Relaxed structures from a DFT study of these cases:
- bulk wurtzite Al0.67Sc0.33N; ordered alloy with zigzag chains of the rarer cation, stress-free
- bulk fcc Pt; stress-free
- a shorted capacitor of wurtzite Al0.67Sc0.33N (0001) between Pt(111) electrodes; 12 cation planes thick, ordered alloy with zigzag chains of the rarer cation, fcc Pt strained to fit the film, abrupt single-domain model

They can include metastable forms, forms that only their symmetry keeps from distorting, and reference structures, such as a clean host or a free molecule. Many lattices were held, and may come from another functional. Learned potentials proposed many of the starting structures, and made any amorphous part.

A periodic stack of film and electrode (24 Al, 36 N, 20 Pt and 12 Sc atoms), relaxed in r2SCAN+rVV10 with its third lattice vector free:
92
Lattice="5.6364 0 0 -2.8182 4.9051 0 0.2465 1.6374 41.4013" pbc="T T T"
N 2.981 1.79 1.865
N 0.163 3.141 1.865
N 2.757 4.918 1.971
Al -0.867 1.679 2.437
Al 1.952 3.252 2.438
Sc -0.809 4.918 2.372
N 4.698 1.785 4.323
N 1.88 3.148 4.323
N -0.719 4.919 4.53
Al 2.917 1.699 4.922
Al 0.099 3.234 4.922
Sc 2.833 4.919 4.869
N 2.998 1.8 6.805
N 0.18 3.136 6.805
N 2.762 4.92 7.022
Sc -0.778 4.92 7.322
Al 4.772 1.701 7.418
Al 1.954 3.234 7.418
N 4.697 1.801 9.296
N 1.878 3.134 9.296
N -0.701 4.92 9.485
Sc 2.842 4.92 9.801
Al 2.921 1.696 9.902
Al 0.103 3.239 9.902
N 2.998 1.799 11.78
N 0.181 3.138 11.78
N 2.765 4.921 11.966
Sc -0.782 4.921 12.291
Al 4.776 1.697 12.382
Al 1.959 3.241 12.383
N 4.703 1.798 14.26
N 1.885 3.139 14.261
N -0.7 4.921 14.452
Sc 2.847 4.921 14.775
Al 2.926 1.697 14.864
Al 0.107 3.24 14.863
N 3.003 1.798 16.743
N 0.184 3.139 16.742
N 2.769 4.921 16.935
Al 4.78 1.697 17.347
Al 1.962 3.239 17.346
Sc -0.777 4.921 17.259
N 4.704 1.797 19.226
N 1.885 3.138 19.225
N -0.7 4.92 19.426
Sc 2.844 4.92 19.744
Al 2.927 1.699 19.833
Al 0.109 3.236 19.833
N 3.005 1.802 21.711
N 0.187 3.133 21.712
N 2.765 4.92 21.911
Sc -0.774 4.92 22.213
Al 4.779 1.698 22.323
Al 1.961 3.236 22.324
N 4.703 1.8 24.204
N 1.885 3.134 24.205
N -0.692 4.919 24.363
Sc 2.86 4.92 24.693
Al 2.923 1.686 24.804
Al 0.104 3.247 24.805
N 2.992 1.785 26.689
N 0.174 3.144 26.69
N 2.751 4.918 26.847
Al 4.776 1.684 27.3
Al 1.96 3.246 27.296
Sc -0.792 4.917 27.31
Pt 1.703 2.495 29.704
Pt 4.513 2.468 29.697
Pt 3.101 4.94 29.689
Pt 0.302 4.933 29.769
Pt 0.275 1.643 31.999
Pt 3.094 1.655 32.018
Pt -1.133 4.109 32.001
Pt 1.704 4.098 32.026
Pt 0.286 3.296 34.23
Pt 3.122 3.289 34.236
Pt 1.704 5.729 34.251
Pt -1.109 5.756 34.256
Pt 4.476 2.455 36.438
Pt 3.175 4.879 36.446
Pt 1.733 2.537 36.464
Pt 0.31 4.936 36.512
Pt 0.289 1.647 38.48
Pt -1.02 3.971 38.786
Pt 1.798 4.225 38.789
Pt 2.943 1.629 38.876
N -0.736 3.499 40.805
N 2.083 4.705 40.806
N 2.438 1.65 40.982
Sc 0.283 1.649 41.143
Al 3.157 3.319 41.385
Al 0.338 4.886 41.387
